Relaxed structures: Fd-3m Ge(111) on R-3 CrGeTe3(0001)

3 cells of Ge(111) on 1 of CrGeTe3(0001), with [1-21] along [2-1-10]; the film is strained by −0.8% and −0.8% in the plane and +0.5% along its normal. The learned potential PET-MAD placed the film on the substrate, for up to three pairs of terminations. DFT then relaxed up to 6 Å on each side of the interface, with the rest of the substrate held and the rest of the film rigid, and the same atoms of each slab alone.

The interface (Cr8Ge50H3Te24), relaxed in r2SCAN+rVV10:
85
Lattice="6.8752 0 0 3.4376 5.9541 0 0 0 64" pbc="T T F"
Te 2.152 0.202 7.49
Te 5.625 1.763 7.49
Te 2.536 3.99 7.49
Ge 6.875 3.969 8.025
Cr 0 0 9.238
Cr 3.438 1.985 9.194
Ge 6.875 3.969 10.408
Te 4.688 0.222 10.942
Te 1.286 1.783 10.942
Te 4.339 3.949 10.942
Te 5.974 2.005 14.421
Te 9.027 4.171 14.421
Te 5.625 5.732 14.421
Ge 3.438 1.985 14.956
Cr 0 0 16.125
Cr 6.875 3.969 16.169
Ge 3.438 1.985 17.338
Te 7.777 1.964 17.873
Te 4.688 4.191 17.873
Te 8.161 5.753 17.873
Te 2.536 0.02 21.352
Te 5.59 2.186 21.352
Te 2.187 3.748 21.352
Ge 0 0 21.887
Cr 3.438 1.985 23.1
Cr 6.875 3.969 23.056
Ge 0 0 24.269
Te 8.126 2.207 24.804
Te 4.723 3.768 24.804
Te 7.777 5.934 24.804
Te 2.148 0.227 28.305
Te 5.611 1.757 28.304
Te 2.549 3.98 28.304
Ge 6.872 3.975 28.787
Cr 6.875 0.002 30.048
Cr 3.438 1.987 30.03
Ge 6.874 3.972 31.166
Te 4.691 0.21 31.775
Te 1.265 1.793 31.79
Te 4.35 3.973 31.776
Ge 5.711 5.942 34.372
Ge 5.716 1.937 34.467
Ge 2.303 3.933 34.459
Ge 6.86 3.957 35.227
Ge 3.421 1.935 35.28
Ge 3.451 5.92 35.278
Ge 3.425 1.947 37.735
Ge 6.862 3.934 37.704
Ge 3.426 5.918 37.733
Ge 1.132 1.951 38.556
Ge 4.576 3.933 38.556
Ge 8.007 5.913 38.556
Ge 1.136 1.945 41.008
Ge 4.573 3.93 41.008
Ge 8.011 5.914 41.008
Ge 5.719 1.945 41.84
Ge 2.282 3.93 41.84
Ge 5.719 5.915 41.84
Ge 5.719 1.945 44.292
Ge 2.282 3.93 44.292
Ge 5.719 5.914 44.292
Ge 3.428 1.945 45.123
Ge 6.865 3.93 45.123
Ge 3.428 5.915 45.123
Ge 3.428 1.945 47.575
Ge 6.865 3.93 47.575
Ge 3.428 5.914 47.575
Ge 1.136 1.945 48.407
Ge 4.574 3.93 48.407
Ge 8.011 5.915 48.407
Ge 1.141 1.94 50.855
Ge 4.578 3.924 50.855
Ge 8.016 5.909 50.855
Ge 5.725 1.94 51.691
Ge 2.287 3.924 51.691
Ge 5.725 5.909 51.691
Ge 5.727 1.94 54.135
Ge 2.289 3.925 54.135
Ge 5.727 5.91 54.135
Ge 3.436 1.94 54.927
Ge 6.874 3.925 54.927
Ge 3.436 5.91 54.927
H 3.438 1.938 56.468
H 6.876 3.922 56.468
H 3.438 5.907 56.468

The strained slab of Fd-3m Ge(111) alone (Ge42H3), relaxed in r2SCAN+rVV10:
45
Lattice="6.8752 0 0 3.4376 5.9541 0 0 0 35.84" pbc="T T F"
Ge 2.277 3.933 6.735
Ge 5.713 5.916 6.725
Ge 5.715 1.946 7.666
Ge 3.276 1.945 7.865
Ge 6.931 4.061 7.867
Ge 3.497 5.792 7.869
Ge 3.425 1.952 10.342
Ge 6.854 3.932 10.344
Ge 10.292 5.927 10.347
Ge 7.999 1.953 11.199
Ge 4.566 3.935 11.2
Ge 8.004 5.926 11.199
Ge 7.999 1.95 13.65
Ge 4.562 3.934 13.65
Ge 7.999 5.919 13.65
Ge 5.708 1.95 14.482
Ge 9.145 3.935 14.482
Ge 5.707 5.92 14.482
Ge 5.707 1.95 16.934
Ge 9.145 3.934 16.934
Ge 5.707 5.919 16.934
Ge 3.416 1.95 17.765
Ge 6.853 3.935 17.765
Ge 10.291 5.92 17.765
Ge 3.416 1.95 20.217
Ge 6.853 3.934 20.217
Ge 10.291 5.919 20.217
Ge 7.999 1.95 21.049
Ge 4.562 3.935 21.049
Ge 7.999 5.92 21.049
Ge 1.129 1.944 23.497
Ge 4.566 3.929 23.497
Ge 8.004 5.914 23.497
Ge 5.713 1.944 24.332
Ge 2.275 3.929 24.332
Ge 5.713 5.914 24.332
Ge 5.715 1.945 26.777
Ge 2.278 3.93 26.777
Ge 5.715 5.914 26.777
Ge 3.424 1.945 27.569
Ge 6.862 3.93 27.569
Ge 3.424 5.914 27.569
H 3.426 1.942 29.11
H 6.864 3.927 29.11
H 3.426 5.912 29.11
